Relaxed structures: Fm-3m NaF(100) on C2/m Sc2Si2O7(110)

7 cells of NaF(100) on 3 of Sc2Si2O7(110), with [001] along [001]; the film is strained by +3.1% and −0.1% in the plane and −0.3% along its normal. The learned potential PET-MAD placed the film on the substrate, for up to three pairs of terminations. DFT then relaxed up to 6 Å on each side of the interface, with the rest of the substrate held and the rest of the film rigid, and the same atoms of each slab alone.

The interface (56 F, 56 Na, 84 O, 24 Sc and 24 Si atoms), relaxed in r2SCAN+rVV10:
244
Lattice="4.681 0 0 -2.1496 15.9135 0 0 0 51.2" pbc="T T F"
O 4.284 2.594 6.882
O 3.568 7.899 6.882
O 2.851 13.203 6.882
O 2.627 0.288 7.118
O 1.91 5.593 7.118
O 1.194 10.897 7.118
Sc 1.027 3.838 7.554
Sc 0.31 9.142 7.554
Sc -0.406 14.447 7.554
Si 3.384 1.568 7.763
Si 2.668 6.873 7.763
Si 1.951 12.177 7.763
O 2.278 2.558 8.531
O 1.561 7.863 8.531
O 0.845 13.167 8.531
O 4.35 1.012 8.965
O 3.634 6.317 8.965
O 2.917 11.621 8.965
O 0.387 4.141 9.418
O -0.33 9.445 9.418
O -1.046 14.75 9.418
Si 0.214 0.021 10.109
Si -0.503 5.325 10.109
Si -1.219 10.63 10.109
Sc 1.796 2.886 10.548
Sc 1.079 8.191 10.548
Sc 0.363 13.495 10.548
O 2.916 4.656 10.891
O 2.199 9.961 10.891
O 1.483 15.265 10.891
O 1.131 0.978 11.06
O 0.415 6.282 11.06
O -0.302 11.587 11.06
O 3.193 2.13 12.041
O 0.66 3.803 12.041
O 2.477 7.435 12.041
O -0.057 9.108 12.041
O 1.76 12.739 12.041
O -0.773 14.412 12.041
Sc 2.531 0.199 12.472
Sc 1.815 5.504 12.472
Sc 1.098 10.808 12.472
Si 4.122 3.158 12.905
Si 3.406 8.462 12.905
Si 2.689 13.767 12.905
O 3.193 4.277 13.646
O 2.477 9.582 13.646
O 1.76 14.886 13.646
O 0.191 2.305 14.046
O -0.526 7.609 14.046
O -1.242 12.914 14.046
O 1.869 0.332 14.446
O 1.153 5.636 14.446
O 0.436 10.941 14.446
Si 0.941 1.451 15.187
Si 0.224 6.756 15.187
Si -0.492 12.061 15.187
Sc 2.531 4.41 15.62
Sc 1.815 9.714 15.62
Sc 1.098 15.019 15.62
O 4.403 0.806 16.05
O 1.869 2.479 16.051
O 3.687 6.11 16.05
O 1.153 7.783 16.051
O 2.97 11.415 16.05
O 0.436 13.088 16.051
O 2.093 -0.001 17.13
O 3.91 3.63 17.129
O 1.376 5.303 17.13
O 3.193 8.935 17.129
O 0.66 10.608 17.13
O 2.477 14.239 17.129
Sc 3.248 1.7 17.56
Sc 2.531 7.004 17.56
Sc 1.815 12.308 17.56
Si 0.158 4.657 17.993
Si -0.559 9.962 17.993
Si -1.275 15.267 17.993
O -0.055 0.473 18.734
O -0.771 5.777 18.734
O -1.488 11.082 18.734
O 0.907 3.804 19.134
O 0.191 9.109 19.134
O -0.526 14.414 19.134
O 2.586 1.832 19.534
O 1.869 7.136 19.534
O 1.153 12.441 19.534
Si 1.657 2.951 20.275
Si 0.941 8.256 20.275
Si 0.224 13.56 20.275
Sc 3.965 0.605 20.708
Sc 3.248 5.91 20.708
Sc 2.531 11.214 20.708
O 0.444 2.297 21.127
O 2.588 3.969 21.144
O -0.276 7.615 21.137
O 1.873 9.27 21.148
O -0.985 12.92 21.153
O 1.166 14.563 21.15
O -0.039 5.14 22.092
O -0.755 10.442 22.086
O -1.486 15.745 22.138
O 2.84 1.48 22.261
O 2.135 6.776 22.289
O 1.442 12.055 22.31
Sc 4.011 3.203 22.61
Sc 3.286 8.524 22.627
Sc 2.569 13.828 22.659
Si 0.857 6.112 23.049
Si 1.599 0.798 23.075
Si 0.164 11.381 23.053
O 0.698 1.93 23.822
O -0.04 7.257 23.788
O -0.706 12.528 23.819
O 0.675 10.302 24.143
O 0.111 15.658 24.105
O 1.402 5.094 24.173
O 3.493 3.539 24.571
O 2.794 8.85 24.649
O 2.132 14.106 24.705
Si 2.382 4.504 25.312
Si 1.639 9.804 25.348
Si 1.01 15.139 25.356
Sc -0.039 2.328 25.736
Sc -0.726 7.552 25.698
Sc -1.296 12.824 25.728
O 3.167 5.724 26.024
O 3.873 0.488 26.066
O 2.309 11.093 26.051
O 1.513 3.497 26.217
O 0.778 8.778 26.258
O 0.05 14.205 26.255
F 3.98 2.92 27.738
F -1.011 7.701 27.86
F -0.847 12.306 27.86
Na -0.859 10.021 28.147
Na 3.764 5.34 28.203
Na 3.803 0.684 28.347
Na 1.414 7.769 28.3
Na 1.487 12.174 28.256
Na 1.569 3.169 28.381
Na -0.615 14.612 28.377
F 1.475 0.932 28.475
F 1.371 5.483 28.505
F 1.787 14.377 28.527
F 1.488 9.999 28.614
F 3.78 5.387 30.58
Na -0.884 7.692 30.605
F 1.459 7.689 30.643
F -0.84 9.955 30.615
Na -0.808 12.225 30.622
Na 1.452 0.854 30.672
F 3.794 0.889 30.664
Na 3.834 3.123 30.684
F 1.488 3.153 30.651
Na 1.447 5.435 30.667
Na 1.502 9.968 30.726
F 1.535 12.229 30.655
F -0.689 14.483 30.681
Na 1.642 14.488 30.695
F 1.435 0.87 32.943
Na 3.776 0.861 32.94
Na 1.463 3.139 32.94
F 3.803 3.146 32.933
F 1.464 5.412 32.935
Na 3.804 5.416 32.917
F -0.856 7.679 32.906
Na 1.484 7.686 32.929
Na -0.824 9.957 32.922
F -0.791 12.223 32.924
Na 1.549 12.233 32.932
Na -0.735 14.498 32.94
F 1.517 9.954 32.963
F 1.606 14.508 32.956
Na 1.421 0.865 35.214
F 3.761 0.865 35.214
F 1.448 3.138 35.214
Na 3.789 3.138 35.214
Na 1.475 5.412 35.214
F 3.816 5.412 35.214
Na -0.838 7.685 35.214
F 1.503 7.685 35.214
F -0.811 9.958 35.214
Na 1.53 9.958 35.214
Na -0.783 12.232 35.214
F 1.557 12.232 35.214
F -0.756 14.505 35.214
Na 1.584 14.505 35.214
F 1.421 0.865 37.48
Na 3.761 0.865 37.48
Na 1.448 3.138 37.48
F 3.789 3.138 37.48
F 1.475 5.412 37.48
Na 3.816 5.412 37.48
F -0.838 7.685 37.48
Na 1.503 7.685 37.48
Na -0.811 9.958 37.48
F 1.53 9.958 37.48
F -0.783 12.232 37.48
Na 1.557 12.232 37.48
Na -0.756 14.505 37.48
F 1.584 14.505 37.48
Na 1.421 0.865 39.747
F 3.761 0.865 39.747
F 1.448 3.138 39.747
Na 3.789 3.138 39.747
Na 1.475 5.412 39.747
F 3.816 5.412 39.747
Na -0.838 7.685 39.747
F 1.503 7.685 39.747
F -0.811 9.958 39.747
Na 1.53 9.958 39.747
Na -0.783 12.232 39.747
F 1.557 12.232 39.747
F -0.756 14.505 39.747
Na 1.584 14.505 39.747
F 1.426 0.869 42.026
Na 3.768 0.868 42.03
Na 1.455 3.141 42.03
F 3.794 3.142 42.026
F 1.48 5.415 42.026
Na 3.822 5.415 42.03
F -0.833 7.689 42.026
Na 1.509 7.688 42.03
Na -0.804 9.961 42.03
F 1.535 9.962 42.026
F -0.778 12.236 42.026
Na 1.564 12.235 42.03
Na -0.75 14.508 42.03
F 1.589 14.509 42.026
Na 1.421 0.864 44.296
F 3.762 0.865 44.328
F 1.448 3.138 44.328
Na 3.788 3.137 44.296
Na 1.475 5.41 44.296
F 3.816 5.411 44.328
Na -0.838 7.684 44.296
F 1.503 7.685 44.328
F -0.81 9.958 44.328
Na 1.53 9.957 44.296
Na -0.784 12.23 44.296
F 1.557 12.231 44.328
F -0.756 14.505 44.328
Na 1.584 14.504 44.296

The strained slab of Fm-3m NaF(100) alone (56 F and 56 Na atoms), relaxed in r2SCAN+rVV10:
112
Lattice="4.681 0 0 -2.1496 15.9135 0 0 0 30.24" pbc="T T F"
F 1.42 0.868 7.132
F 3.789 3.14 7.131
F 1.472 5.416 7.134
F -0.842 7.688 7.136
F 1.525 9.961 7.134
F -0.788 12.234 7.135
F 1.58 14.508 7.134
Na 3.763 0.866 7.163
Na 1.452 3.14 7.165
Na 3.808 5.413 7.165
Na 1.496 7.688 7.169
Na -0.816 9.961 7.165
Na 1.55 12.235 7.166
Na -0.762 14.507 7.168
Na 1.42 0.869 9.43
F 3.76 0.868 9.436
F 1.448 3.142 9.437
Na 3.788 3.14 9.434
Na 1.47 5.415 9.433
F 3.813 5.415 9.439
Na -0.841 7.689 9.435
F 1.5 7.688 9.441
F -0.815 9.962 9.438
Na 1.525 9.96 9.433
Na -0.788 12.234 9.433
F 1.553 12.235 9.438
F -0.76 14.509 9.438
Na 1.58 14.508 9.434
F 1.418 0.869 11.716
Na 3.76 0.868 11.716
Na 1.446 3.142 11.715
F 3.788 3.142 11.716
F 1.473 5.416 11.716
Na 3.814 5.415 11.717
F -0.839 7.688 11.718
Na 1.499 7.689 11.719
Na -0.814 9.961 11.716
F 1.527 9.963 11.717
F -0.787 12.236 11.717
Na 1.552 12.236 11.718
Na -0.762 14.509 11.718
F 1.581 14.509 11.716
Na 1.417 0.869 13.995
F 3.758 0.869 13.995
F 1.445 3.142 13.995
Na 3.785 3.142 13.995
Na 1.472 5.416 13.995
F 3.812 5.416 13.995
Na -0.841 7.689 13.995
F 1.499 7.689 13.995
F -0.814 9.962 13.995
Na 1.526 9.962 13.995
Na -0.787 12.236 13.995
F 1.554 12.236 13.995
F -0.76 14.509 13.995
Na 1.581 14.509 13.995
F 1.417 0.869 16.262
Na 3.758 0.869 16.262
Na 1.445 3.142 16.262
F 3.785 3.142 16.262
F 1.472 5.416 16.262
Na 3.812 5.416 16.262
F -0.841 7.689 16.262
Na 1.499 7.689 16.262
Na -0.814 9.962 16.262
F 1.526 9.962 16.262
F -0.787 12.236 16.262
Na 1.554 12.236 16.262
Na -0.76 14.509 16.262
F 1.581 14.509 16.262
Na 1.417 0.869 18.528
F 3.758 0.869 18.528
F 1.445 3.142 18.528
Na 3.785 3.142 18.528
Na 1.472 5.416 18.528
F 3.812 5.416 18.528
Na -0.841 7.689 18.528
F 1.499 7.689 18.528
F -0.814 9.962 18.528
Na 1.526 9.962 18.528
Na -0.787 12.236 18.528
F 1.554 12.236 18.528
F -0.76 14.509 18.528
Na 1.581 14.509 18.528
F 1.422 0.873 20.807
Na 3.764 0.872 20.811
Na 1.451 3.145 20.811
F 3.79 3.146 20.807
F 1.477 5.42 20.807
Na 3.819 5.419 20.811
F -0.836 7.693 20.807
Na 1.506 7.692 20.811
Na -0.808 9.965 20.811
F 1.531 9.966 20.807
F -0.782 12.24 20.807
Na 1.56 12.239 20.811
Na -0.753 14.512 20.811
F 1.586 14.513 20.807
Na 1.417 0.868 23.077
F 3.758 0.869 23.109
F 1.445 3.142 23.109
Na 3.785 3.141 23.077
Na 1.472 5.414 23.077
F 3.813 5.415 23.109
Na -0.842 7.688 23.077
F 1.5 7.689 23.109
F -0.814 9.962 23.109
Na 1.526 9.961 23.077
Na -0.787 12.235 23.077
F 1.554 12.236 23.109
F -0.759 14.509 23.109
Na 1.581 14.508 23.077
